Relaxed surfaces of CdAg8 (I4/mmm)

Miller indices refer to the conventional cell with roughly a = 8.8 Å, c = 4.1 Å. A slab's termination, or an adsorbate's site, needn't be the most stable one. Unless it was free, the lattice is the bulk crystal's, which may come from another functional.

A (301) slab (40 Ag and 5 Cd atoms), relaxed in r2SCAN:
45
Lattice="8.7415 0 0 4.3707 7.5849 0 0 0 23.9458" pbc="T T F"
Cd 4.371 4.205 7.067
Ag 5.837 6.738 7.243
Ag 11.646 6.738 7.243
Ag 2.915 1.678 7.254
Ag 5.826 1.678 7.254
Ag 8.741 1.688 7.251
Ag 7.287 4.211 7.259
Ag 10.196 4.211 7.259
Ag 8.741 6.74 7.264
Ag 2.922 0.002 9.616
Ag 5.82 0.002 9.616
Ag 1.473 2.533 9.613
Ag 4.371 2.533 9.62
Ag 7.268 2.533 9.613
Ag 2.915 5.045 9.621
Ag 5.827 5.045 9.621
Ag 8.741 5.064 9.6
Cd 4.371 7.58 9.62
Ag 1.462 0.845 11.986
Ag 7.279 0.845 11.986
Ag 4.371 0.853 11.958
Ag 2.921 3.378 11.973
Ag 5.821 3.378 11.973
Cd 8.741 3.378 11.973
Ag 4.371 5.902 11.987
Ag 7.279 5.91 11.96
Ag 10.204 5.91 11.96
Ag 2.915 1.71 14.325
Ag 5.827 1.71 14.325
Ag 8.741 1.691 14.346
Ag 4.371 4.222 14.326
Ag 7.268 4.222 14.333
Ag 10.214 4.222 14.333
Ag 5.82 6.753 14.33
Cd 8.741 6.76 14.326
Ag 11.663 6.753 14.33
Ag 2.904 0.017 16.703
Ag 5.837 0.017 16.703
Ag 8.741 0.016 16.682
Ag 7.287 2.544 16.686
Ag 10.196 2.544 16.686
Ag 5.826 5.077 16.692
Ag 8.741 5.068 16.695
Ag 11.657 5.077 16.692
Cd 4.371 2.55 16.879

A (110) slab (24 Ag and 3 Cd atoms), relaxed in r2SCAN with the first 9 atoms held:
27
Lattice="4.1327 0 0 2.0663 6.1811 0 0 0 30.8744" pbc="T T F"
Ag 2.066 0 13.386
Ag 4.133 2.069 13.381
Ag 2.066 4.112 13.381
Ag 0 0 15.419
Ag 2.066 2.069 15.424
Ag 4.133 4.112 15.424
Cd 2.066 0 17.493
Ag 4.133 2.074 17.493
Ag 2.066 4.107 17.493
Ag 0 0 7.224
Ag 2.066 2.06 7.223
Ag 4.133 4.122 7.223
Ag 2.066 0 9.216
Ag 4.133 2.069 9.225
Ag 2.066 4.112 9.225
Cd 0 0 11.303
Ag 2.066 2.074 11.303
Ag 4.133 4.107 11.303
Ag 0 0 19.577
Ag 2.066 2.068 19.568
Ag 4.133 4.113 19.568
Ag 2.066 0 21.606
Ag 4.133 2.061 21.613
Ag 2.066 4.12 21.613
Ag 2.066 2.071 23.617
Ag 4.133 4.111 23.617
Cd 0 0 23.73

A (001) slab (40 Ag and 5 Cd atoms), relaxed in r2SCAN:
45
Lattice="8.7415 0 0 0 8.7415 0 0 0 22.6654" pbc="T T F"
Cd 0 0 7.14
Ag 2.908 2.908 7.245
Ag 5.834 2.908 7.245
Ag 2.908 5.834 7.245
Ag 5.834 5.834 7.245
Ag 2.923 0 7.26
Ag 5.819 0 7.26
Ag 0 2.923 7.26
Ag 0 5.819 7.26
Ag 4.371 1.446 9.266
Ag 1.463 1.463 9.263
Ag 7.279 1.463 9.263
Ag 1.446 4.371 9.266
Cd 4.371 4.371 9.257
Ag 7.296 4.371 9.266
Ag 1.463 7.279 9.263
Ag 4.371 7.296 9.266
Ag 7.279 7.279 9.263
Cd 0 0 11.333
Ag 2.926 0 11.333
Ag 5.815 0 11.333
Ag 0 2.926 11.333
Ag 2.907 2.907 11.333
Ag 5.834 2.907 11.333
Ag 0 5.815 11.333
Ag 2.907 5.834 11.333
Ag 5.834 5.834 11.333
Ag 4.371 1.446 13.399
Ag 1.463 1.463 13.403
Ag 7.279 1.463 13.403
Ag 1.446 4.371 13.399
Cd 4.371 4.371 13.409
Ag 7.296 4.371 13.399
Ag 1.463 7.279 13.403
Ag 4.371 7.296 13.399
Ag 7.279 7.279 13.403
Ag 2.923 0 15.406
Ag 5.819 0 15.406
Ag 0 2.923 15.406
Ag 2.908 2.908 15.42
Ag 5.834 2.908 15.42
Ag 0 5.819 15.406
Ag 2.908 5.834 15.42
Ag 5.834 5.834 15.42
Cd 0 0 15.525

A (411) slab (96 Ag and 12 Cd atoms), relaxed in r2SCAN:
108
Lattice="8.7541 0 0 2.8759 19.1232 0 0 0 25.7307" pbc="T T F"
Cd 1.476 2.793 7.281
Ag 7.302 2.726 7.357
Ag 4.395 2.775 7.371
Ag 2.938 0.384 7.916
Ag 5.843 0.378 7.921
Ag 8.769 0.376 7.922
Ag 7.283 9.981 7.946
Ag 10.198 9.98 7.949
Ag 4.36 9.976 7.958
Ag 2.898 7.572 8.461
Ag 5.823 7.586 8.453
Ag 8.748 7.586 8.484
Ag 4.348 17.124 8.529
Ag 7.273 17.126 8.527
Ag 10.183 17.125 8.545
Cd 7.285 5.156 8.869
Cd 8.73 14.674 8.944
Ag 4.362 5.144 8.998
Ag 1.459 5.153 9.034
Ag 2.897 14.718 9.122
Ag 5.806 14.708 9.104
Ag 4.354 12.292 9.645
Ag 7.268 12.286 9.638
Ag 10.195 12.288 9.637
Ag 2.927 2.724 9.784
Ag 5.841 2.719 9.775
Ag 8.759 2.721 9.785
Ag 8.73 9.845 10.348
Ag 7.299 0.248 10.4
Ag 1.475 0.263 10.406
Ag 4.391 0.256 10.413
Ag 2.901 9.862 10.352
Ag 5.826 9.853 10.355
Ag 1.438 7.332 10.974
Cd 4.367 7.338 10.963
Ag 7.291 7.337 10.975
Ag 2.878 16.909 11.035
Cd 5.814 16.913 11.046
Ag 8.735 16.918 11.053
Ag 2.906 4.905 11.606
Ag 5.836 4.9 11.607
Ag 8.741 4.91 11.608
Ag 4.344 14.454 11.611
Ag 7.281 14.452 11.617
Ag 10.18 14.459 11.614
Ag 7.287 2.466 12.248
Ag 2.892 12.041 12.197
Ag 5.805 12.031 12.182
Ag 8.731 12.034 12.188
Ag 1.462 2.473 12.254
Ag 4.373 2.463 12.251
Ag 7.263 9.55 12.815
Ag 4.363 9.568 12.825
Cd 10.19 9.557 12.826
Cd 0.002 0.005 12.905
Ag 2.929 0.012 12.915
Ag 8.705 19.116 12.906
Ag 2.905 7.095 13.483
Ag 5.819 7.099 13.479
Ag 8.73 7.089 13.477
Ag 10.176 16.644 13.534
Ag 4.337 16.651 13.543
Ag 7.263 16.654 13.548
Ag 1.451 4.652 14.122
Ag 4.356 4.661 14.123
Ag 7.286 4.657 14.125
Ag 2.888 14.226 14.117
Ag 5.787 14.232 14.113
Ag 8.724 14.231 14.119
Ag 4.333 11.767 14.678
Cd 7.253 11.772 14.685
Ag 10.19 11.776 14.695
Ag 2.901 2.225 14.756
Cd 5.825 2.224 14.768
Ag 8.754 2.23 14.757
Ag 2.893 9.314 15.331
Ag 5.801 9.305 15.317
Ag 8.717 9.299 15.325
Ag 4.338 18.84 15.382
Ag 7.242 18.832 15.376
Ag 10.167 18.823 15.379
Ag 1.433 6.84 15.946
Ag 7.265 6.838 15.947
Ag 4.351 6.843 15.956
Ag 2.873 16.397 16.094
Ag 5.8 16.399 16.093
Ag 8.714 16.393 16.085
Ag 7.262 13.976 16.626
Ag 10.171 13.967 16.609
Ag 5.83 4.418 16.732
Ag 8.733 4.408 16.697
Cd 4.338 14.011 16.786
Cd 2.907 4.406 16.861
Ag 1.444 1.976 17.247
Ag 2.885 11.56 17.186
Ag 5.795 11.559 17.204
Ag 8.72 11.561 17.202
Ag 4.369 1.976 17.278
Ag 7.294 1.989 17.269
Ag 1.423 9.185 17.809
Ag 4.349 9.183 17.81
Ag 7.254 9.177 17.815
Ag 2.87 18.705 17.781
Ag 5.785 18.704 17.785
Ag 8.708 18.709 17.773
Ag 2.89 6.836 18.373
Ag 5.797 6.787 18.36
Cd 8.716 6.769 18.45
